ScNi4Pb (Cmmm)

This crystal was built from ScNi4Ga (Cmmm; itself a constructed crystal) by replacing Ga by Pb.

The geometry is from r2SCAN (our DFT code, 500 eV cutoff) under symmetry constraints. Values from the hybrid HSE06 (our DFT code) and PBEsol (our DFT code) follow a separate relaxation.

Computing times, on virtual CPUs of a shared AMD EPYC server
Method | k-points | One run
r2SCAN (our DFT code) | 9×9×9 | 68 s on 1 CPU
r2SCAN (VASP) | 9×9×9 | not given
PBEsol (our DFT code) | 9×9×9 | 33 s on 1 CPU
r2SCAN+rVV10 (VASP) | 9×9×9 | not given
HSE03 (our DFT code) | 7×7×7 | 52 s on 4 CPUs
HSE06 (our DFT code) | 7×7×7 | 49 s on 4 CPUs
One run is the wall time to compute the 6-atom cell from scratch, at fixed geometry with those k-points, plus any analysis of its bands, orbitals and charges, which differs between methods.

A machine-learned potential finds that this structure, once disturbed, distorts and gains at least 16 meV per atom. The properties listed below are for a state with no moment on Ni. HSE06 tends to make a metal's bands too wide and its moments too large, so a GGA is often nearer to measurement. The density of states is a broadened average over interpolated bands, and can be 20% or more from the value at the Fermi level itself.

data_ScNi4Pb
_symmetry_space_group_name_H-M 'Cmmm'
_symmetry_Int_Tables_number 65
_cell_length_a 4.873
_cell_length_b 8.867
_cell_length_c 4.101
_cell_angle_alpha 90
_cell_angle_beta 90
_cell_angle_gamma 90
loop_
_atom_site_label
_atom_site_fract_x
_atom_site_fract_y
_atom_site_fract_z
Sc1 0 0 0
Ni1 0.25 0.25 0.5
Ni2 0 0.3019 0
Pb1 0 0.5 0.5

Property | Method and value
Formation energy (eV/atom) | r2SCAN gives −0.116, HSE06 gives −0.097, PBEsol gives −0.147
Volume per atom (Å³) | r2SCAN gives 14.77, HSE06 gives 14.77, PBEsol gives 14.58
Bulk modulus (GPa) | HSE06 gives 141, PBEsol gives 147
Density of states at E_F (states/eV per atom) | r2SCAN gives 0.88, HSE06 gives 0.59, PBEsol gives 0.90
Shear modulus (GPa) | HSE06 gives 51, PBEsol gives 57
Debye temperature from elasticity (K) | HSE06 gives 323, PBEsol gives 340

It has no band gap in r2SCAN, and the states at the Fermi level are mainly Ni d. It has none in HSE03 or HSE06 either.

At 0 K, r2SCAN finds it unstable, with imaginary vibration at the zone centre (down to 29i cm⁻¹).